Relaxed structures: amorphous Co74B19P7

A learned potential made each cell by melting and quenching, and DFT then relaxed it at 0 K.

A cell of the glass, with its volume free (19 B, 74 Co and 7 P atoms), relaxed in r2SCAN:
100
Lattice="9.9318 0 0 0 9.9318 0 0 0 9.9318" pbc="T T T"
Co 0.552 3.034 0.058
B 6.609 9.182 0.119
Co 3.373 5.54 0.473
Co 9.663 6.938 0.464
P 5.464 5.459 0.603
Co 5.008 7.713 0.658
Co 4.716 3.357 0.761
Co 0.115 9.098 0.776
Co 2.218 7.692 1.022
Co 7.941 0.522 1.066
Co 7.243 4.391 1.085
B 2.006 9.86 1.196
Co 2.562 2.134 1.302
P 6.537 2.245 1.345
B 1.896 4.223 1.287
Co 5.496 0.15 1.53
Co 9.718 4.794 1.642
B 8.158 6.132 1.572
Co 7.556 8.16 1.603
Co 0.409 1.223 1.783
Co 8.644 2.729 2.211
Co 3.468 9.168 2.344
Co 1.667 5.848 2.537
Co 6.41 6.196 2.553
Co 4.017 6.621 2.626
B 8.927 9.268 2.584
P 5.648 8.223 2.778
Co 4.319 1.934 2.891
Co 3.432 4.216 2.9
Co 1.075 3.309 3.047
Co 1.017 8.918 2.957
Co 6.031 3.658 3.133
Co 9.23 7.009 3.061
Co 6.979 1.245 3.297
B 2.446 7.543 3.29
Co 2.15 1.012 3.435
Co 8.142 4.874 3.487
B 0.193 5.177 3.822
Co 9.295 0.903 3.924
Co 7.487 8.852 4.042
Co 5.031 9.91 3.982
B 7.742 2.949 4.062
B 2.748 2.818 4.167
P 5.021 5.306 4.172
B 0.992 6.847 4.319
P 5.696 2.197 4.799
Co 2.732 8.79 4.826
Co 9.461 3.382 4.948
Co 7.113 6.581 4.933
Co 5.009 7.672 4.86
Co 3.047 6.349 4.968
Co 9.661 8.495 4.969
P 1.152 0.147 5.316
Co 3.762 1.387 5.372
Co 1.403 4.766 5.466
Co 6.923 4.188 5.597
Co 9.265 6.09 5.568
Co 1.54 2.26 5.726
B 8.326 9.923 5.692
Co 7.686 1.862 5.77
Co 3.567 3.846 5.759
B 4.292 9.38 5.815
B 9.609 1.379 5.882
Co 6.265 9.631 6.006
Co 5.05 5.601 6.364
Co 1.298 7.384 6.419
B 5.924 7.47 6.628
Co 7.965 8.185 6.699
Co 5.512 2.537 7.011
B 3.251 2.307 7.08
Co 8.944 4.339 7.12
Co 3.752 7.994 7.149
Co 2.435 0.148 7.173
B 0.777 5.458 7.295
Co 7.285 6.019 7.303
Co 9.871 9.585 7.317
Co 2.781 5.849 7.52
Co 4.677 0.461 7.576
Co 9.602 2.184 7.638
B 7.498 2.788 7.569
Co 7.48 0.655 7.842
Co 1.695 3.601 7.78
Co 9.452 6.847 8.021
Co 4.089 4.078 8.257
Co 5.974 8.588 8.315
Co 5.013 6.384 8.528
Co 6.483 4.244 8.557
Co 1.504 8.133 8.7
Co 3.463 1.909 8.999
Co 8.32 8.656 9.124
B 3.279 7.246 9.204
Co 1.497 0.697 9.311
P 9.295 0.802 9.321
Co 8.894 4.839 9.331
Co 5.809 1.255 9.42
Co 1.257 5.494 9.422
Co 8.017 2.588 9.537
Co 3.599 9.362 9.485
B 2.667 3.688 9.746
Co 7.225 6.591 9.662

A cell of the glass, with its volume free (19 B, 74 Co and 7 P atoms), relaxed in r2SCAN:
100
Lattice="9.9488 0 0 0 9.9488 0 0 0 9.9488" pbc="T T T"
B 0.711 6.041 0.018
Co 5.007 2.727 0.103
Co 6.144 8.876 0.244
Co 3.039 1.102 0.443
Co 2.849 6.073 0.426
Co 9.702 2.099 0.472
B 1.486 3.096 0.467
Co 0.75 9.569 0.469
Co 7.462 3.621 0.656
Co 8.723 6.01 0.751
P 4.813 4.822 0.996
B 6.911 7.179 1.118
Co 6.603 1.298 1.242
Co 4.87 6.974 1.447
Co 3.12 3.425 1.6
Co 0.779 4.644 1.614
Co 1.025 7.334 1.598
Co 8.456 8.347 1.592
B 4.573 1.601 1.759
B 3.035 7.653 1.83
Co 4.609 9.411 1.953
P 8.891 0.782 2.058
Co 6.691 5.458 2.065
B 6.772 9.471 2.134
Co 1.261 1.664 2.31
Co 2.392 9.515 2.28
Co 5.539 3.265 2.44
P 8.591 4.478 2.446
Co 2.924 5.78 2.767
Co 0.215 9.123 2.97
Co 7.77 2.448 3.17
Co 6.266 7.821 3.169
P 1.811 3.694 3.268
B 4.168 7.374 3.332
Co 5.793 0.846 3.364
Co 9.559 6.45 3.377
Co 3.534 1.659 3.582
Co 5.186 5.578 3.776
Co 1.909 7.683 3.89
Co 7.854 9.632 3.857
Co 9.68 1.245 4.193
Co 9.66 3.811 4.231
Co 3.648 4.028 4.338
Co 7.391 5.123 4.444
Co 4.115 9.071 4.387
Co 1.825 0.099 4.505
P 7.955 7.481 4.519
Co 5.832 3.056 4.646
Co 1.473 5.355 4.683
B 6.921 1.345 4.935
Co 1.665 2.476 5.027
B 5.01 1.212 5.1
Co 9.805 8.75 5.243
Co 3.495 6.579 5.277
Co 5.872 7.009 5.531
B 9.586 2.345 5.827
B 4.019 2.592 5.792
Co 9.271 5.844 5.793
Co 6.071 9.502 5.799
Co 7.872 3.395 5.984
Co 8.359 0.627 6.101
Co 3.456 0.653 6.215
Co 5.287 4.552 6.252
Co 1.944 8.5 6.475
Co 2.953 4.287 6.611
Co 0.808 0.874 6.686
Co 7.978 8.006 6.668
P 4.139 8.526 6.656
Co 6.012 1.845 6.827
B 2.346 2.256 6.816
Co 0.481 3.886 6.809
Co 1.546 6.162 6.753
B 0.104 7.503 6.766
Co 7.221 5.862 7.198
B 8.624 4.416 7.569
B 5.368 5.909 7.764
Co 3.531 6.732 7.843
Co 3.916 2.371 7.943
Co 7.209 9.831 7.948
Co 8.813 2.18 8.013
Co 5.767 7.872 7.953
Co 9.769 8.979 8.046
Co 6.627 3.752 8.254
Co 9.513 6.284 8.256
Co 2.269 0.025 8.403
Co 4.822 0.181 8.406
Co 1.434 2.402 8.567
Co 1.846 4.893 8.694
B 0.252 0.833 8.821
Co 4.266 4.627 8.762
Co 1.605 7.599 8.897
B 7.96 5.101 9.049
P 6.718 1.72 9.071
Co 7.843 7.72 9.121
Co 9.713 4.102 9.323
B 3.03 3.127 9.559
Co 6.262 5.912 9.57
Co 8.394 0.172 9.84
Co 3.661 8.508 9.839
B 9.732 7.767 9.907

A cell of the glass, with its volume free (19 B, 74 Co and 7 P atoms), relaxed in r2SCAN:
100
Lattice="9.9326 0 0 0 9.9326 0 0 0 9.9326" pbc="T T T"
B 5.834 6.532 0.101
B 3.097 6.591 0.158
Co 0.999 0.43 0.313
Co 0.248 2.672 0.302
Co 2.457 4.623 0.289
Co 9.088 6.818 0.64
Co 2.752 8.557 0.791
Co 8.099 1.559 0.907
Co 7.994 9.189 1.192
B 8.227 5.232 1.5
Co 4.469 6.589 1.536
Co 5.329 8.828 1.488
Co 5.656 1.521 1.627
Co 4.167 3.306 1.729
Co 6.14 4.591 1.672
Co 3.549 0.651 1.764
Co 0.194 4.597 1.787
Co 6.956 6.904 1.845
Co 0.552 8.424 1.832
Co 1.91 2.243 1.908
Co 1.991 6.47 1.975
B 7.176 2.814 2.244
B 8.961 2.946 2.228
B 1.66 0.115 2.259
P 2.307 4.337 2.504
Co 9.742 0.991 2.634
Co 9.382 6.54 2.933
B 6.626 8.558 3.023
Co 7.179 0.612 3.116
Co 2.952 8.525 3.176
B 6.071 5.663 3.329
Co 7.947 4.497 3.359
Co 8.609 8.71 3.44
Co 4.142 5.17 3.459
Co 4.906 0.187 3.635
Co 0.581 3.155 3.627
Co 5.698 2.976 3.737
B 1.163 7.45 3.654
Co 5.058 7.445 3.756
Co 2.561 0.892 3.986
Co 0.79 9.36 4.143
Co 8.303 2.234 4.186
Co 3.116 3.144 4.241
Co 1.314 5.503 4.291
B 3.16 6.741 4.298
Co 7.394 6.848 4.272
B 9.055 5.701 4.678
B 4.274 1.607 5.007
Co 6.481 8.954 5.033
Co 0.432 1.559 5.306
Co 9.594 7.513 5.328
P 7.077 3.568 5.43
Co 5.712 5.338 5.398
Co 6.299 1.279 5.535
Co 2.018 7.813 5.513
Co 8.651 9.92 5.539
Co 9.395 4.038 5.57
Co 3.866 9.56 5.705
P 1.658 3.723 5.797
Co 3.254 5.235 5.807
B 1.714 9.86 5.935
B 6.382 7.188 5.987
Co 4.753 3.206 6.083
Co 4.368 7.318 6.178
Co 2.627 1.726 6.349
Co 7.939 5.829 6.393
Co 8.441 2.132 6.68
Co 0.813 5.784 6.861
Co 7.846 8.275 6.954
B 4.691 4.837 7.33
Co 0.5 8.505 7.412
Co 5.696 8.976 7.369
Co 0.505 0.818 7.538
Co 4.687 1.185 7.47
Co 6.677 4.044 7.529
B 8.848 4.528 7.625
P 2.678 7.951 7.584
Co 0.597 3.291 7.66
Co 5.939 6.422 7.848
P 6.764 1.588 7.898
Co 3.076 3.611 7.873
B 4.982 3.128 8.2
Co 3.268 6.011 8.166
Co 8.933 6.714 8.219
Co 2.839 9.892 8.424
B 1.638 4.902 8.455
Co 8.445 0.234 8.662
P 1.938 1.953 8.86
Co 8.383 2.963 8.897
Co 4.544 7.979 9.198
Co 1.283 6.883 9.28
Co 9.836 4.844 9.42
Co 7.139 7.975 9.353
Co 4.838 4.786 9.532
Co 6.142 0.307 9.566
Co 7.384 5.281 9.569
P 9.757 8.638 9.57
Co 3.991 2.007 9.656
Co 6.302 2.936 9.832
B 4.185 9.869 9.897

A cell of the glass, with its volume free (19 B, 74 Co and 7 P atoms), relaxed in r2SCAN:
100
Lattice="9.938 0 0 0 9.938 0 0 0 9.938" pbc="T T T"
Co 0.232 1.25 0.074
P 5.188 9.406 0.117
Co 3.704 3.158 0.185
Co 3.592 5.779 0.231
B 2.572 1.28 0.527
Co 9.5 7.419 0.799
Co 1.284 5.209 0.871
Co 5.49 7.183 0.903
B 3.239 9.395 0.908
Co 8.676 4.965 1.035
Co 6.122 2.811 1.057
Co 8.743 2.704 1.331
Co 1.391 2.807 1.276
Co 8.868 9.662 1.363
Co 4.525 0.965 1.538
Co 2.175 7.548 1.487
B 7.446 7.481 1.516
B 6.913 5.778 1.642
Co 5.135 4.796 1.945
Co 6.454 9.185 2.199
Co 2.013 0.268 2.321
B 0.362 6.259 2.277
B 3.063 2.08 2.352
P 0.034 1.288 2.55
Co 7.161 1.455 2.503
Co 3.035 4.053 2.464
P 3.888 6.514 2.574
Co 4.072 8.742 2.742
Co 0.08 4.251 2.843
B 8.215 8.354 2.826
Co 7.201 4.049 2.874
Co 8.39 6.4 3.042
Co 0.408 8.192 3.051
Co 5.965 6.999 3.309
B 5.366 0.52 3.407
Co 5.042 2.629 3.418
Co 2.007 5.831 3.426
Co 1.505 2.414 3.726
Co 8.808 0.013 3.819
B 0.19 6.232 4.041
B 2.577 8.822 4.097
Co 3.477 0.825 4.151
Co 8.954 2.43 4.28
Co 4.883 4.886 4.27
P 8.37 4.714 4.642
Co 6.923 1.024 4.74
Co 1.092 0.071 4.818
Co 3.761 7.143 4.752
Co 7.499 8.28 4.813
Co 5.31 9.062 4.976
Co 1.401 7.505 5.118
Co 3.063 3.316 5.18
Co 6.751 3.334 5.154
Co 0.597 4.402 5.208
B 9.591 8.539 5.162
P 2.366 5.478 5.629
Co 8.947 6.567 5.616
Co 6.398 6.219 5.693
B 4.93 3.529 5.765
Co 4.961 1.451 6.003
Co 0.697 2.168 6.041
Co 8.839 0.142 6.281
Co 3.165 9.213 6.262
B 6.8 9.762 6.335
P 2.719 1.423 6.395
Co 4.253 5.245 6.601
P 4.77 7.594 6.631
Co 8.693 3.588 6.653
Co 0.355 8.096 7.085
Co 7.051 1.769 7.197
Co 2.642 6.959 7.194
B 0.748 3.653 7.345
Co 7.657 7.94 7.31
Co 6.137 3.965 7.402
Co 0.39 5.628 7.407
Co 1.142 0.322 7.514
Co 3.862 2.982 7.576
Co 7.864 5.519 7.567
Co 5.523 9.323 7.822
Co 9.242 1.766 8.022
B 7.535 9.903 7.985
B 2.176 8.683 8.073
Co 5.465 6.598 8.363
Co 2.343 4.734 8.488
B 9.194 7.181 8.47
Co 1.807 2.348 8.604
B 4.389 4.725 8.561
Co 3.433 0.55 8.712
Co 9.268 9.284 8.828
Co 5.444 1.94 8.94
Co 7.711 3.382 9.098
Co 0.064 3.806 9.239
Co 1.396 6.993 9.171
Co 3.638 8.049 9.311
B 9.587 5.745 9.357
Co 7.553 6.473 9.559
Co 7.203 8.71 9.728
Co 7.599 1.146 9.753
Co 5.962 4.764 9.772
Co 1.496 9.287 9.897
